Relaxed structures from a DFT study of the aqueous cleavage of the Si-O bond of SiH2(OH)-OSiH3 (a cluster model of hydrogen silsesquioxane) by water (helped by H3PO4); 3 further explicit waters

They can include metastable forms and fragments. Learned potentials proposed many of the starting structures.

The reactants' complex (17 H, 10 O, 1 P and 2 Si atoms, singlet), relaxed in B3LYP-D4 in a continuum of water:
30
pbc="F F F"
O -0.844 -1.152 1.38
Si -2 -2.014 0.579
O -1.976 -1.641 -1.031
Si -2.605 -0.476 -2.044
O 0.326 -2.79 -2.239
O 1.648 -0.805 0.534
P 1.788 0.101 -0.751
O 0.399 0.802 -0.975
O 2.948 1.018 -0.618
O 1.98 -0.818 -2.002
O -0.842 1.501 1.207
O 3.299 2.432 1.686
O 0.871 2.613 2.894
H -0.962 -0.163 1.449
H -1.634 -3.433 0.715
H -3.338 -1.692 1.117
H -2.752 0.799 -1.307
H -3.931 -0.932 -2.523
H -1.678 -0.329 -3.184
H -0.534 -2.483 -1.882
H 0.148 -3.033 -3.161
H 0.72 -1.04 0.827
H -0.074 1.153 -0.152
H 3.194 1.903 0.855
H -0.239 1.971 1.857
H -1.647 2.034 1.125
H 3.932 1.935 2.224
H 1.315 -1.582 -2.117
H 1.768 2.568 2.469
H 0.718 3.554 3.069

The products' complex (17 H, 10 O, 1 P and 2 Si atoms, singlet), relaxed in B3LYP-D4 in a continuum of water:
30
pbc="F F F"
O 1.734 1.743 -0.057
Si 0.57 2.469 -0.972
O -2.066 0.687 0.731
Si -2.411 1.665 2.027
O -2.127 -2.279 -1.152
O 1.208 -0.173 1.759
P 0.691 -1.527 1.109
O -0.814 -1.596 1.13
O 1.191 -2.629 2.149
O 1.342 -1.731 -0.245
O 3.358 -0.073 -1.051
O -0.143 -1.052 -2.186
O -0.633 1.406 -1.391
H 2.409 1.153 -0.514
H 1.144 2.954 -2.243
H -0.005 3.539 -0.132
H -1.167 2.099 2.711
H -3.274 0.953 3.001
H -3.119 2.844 1.481
H -2.146 -3.233 -1.326
H -1.723 -2.176 -0.253
H 1.356 0.578 1.118
H -1.615 -0.19 0.914
H 2.158 -2.721 2.21
H 3.421 -0.116 -2.017
H 2.713 -0.778 -0.799
H -0.997 -1.562 -1.915
H 0.529 -1.337 -1.448
H -1.254 1.159 -0.646
H -0.33 -0.079 -1.992

An intermediate (17 H, 10 O, 1 P and 2 Si atoms, singlet), relaxed in B3LYP-D4 in a continuum of water:
30
pbc="F F F"
O 1.277 2.857 -0.074
Si -0.319 1.673 -0.989
O -1.586 0.721 -1.649
Si -2.647 0.873 -2.902
O 0.923 0.557 -1.228
O 1.985 -0.989 0.564
P 1.327 -1.148 1.984
O -0.159 -0.648 1.88
O 1.333 -2.696 2.247
O 2.033 -0.419 3.067
O -0.028 -3.864 0.347
O 2.123 2.27 2.409
O -1.63 -1.582 -0.078
H 2.083 2.948 -0.607
H -0.821 1.812 0.382
H -0.327 2.82 -1.915
H -1.924 1.174 -4.164
H -3.619 1.963 -2.637
H -3.372 -0.412 -3.036
H 1.584 2.585 0.838
H 0.684 -0.136 -1.867
H 1.584 -0.315 -0.072
H -0.739 -1.037 1.148
H 0.85 -3.224 1.524
H 0.519 -4.128 -0.41
H -0.583 -3.121 0.022
H 2.099 1.325 2.695
H 1.575 2.742 3.054
H -1.681 -0.835 -0.721
H -2.545 -1.765 0.185
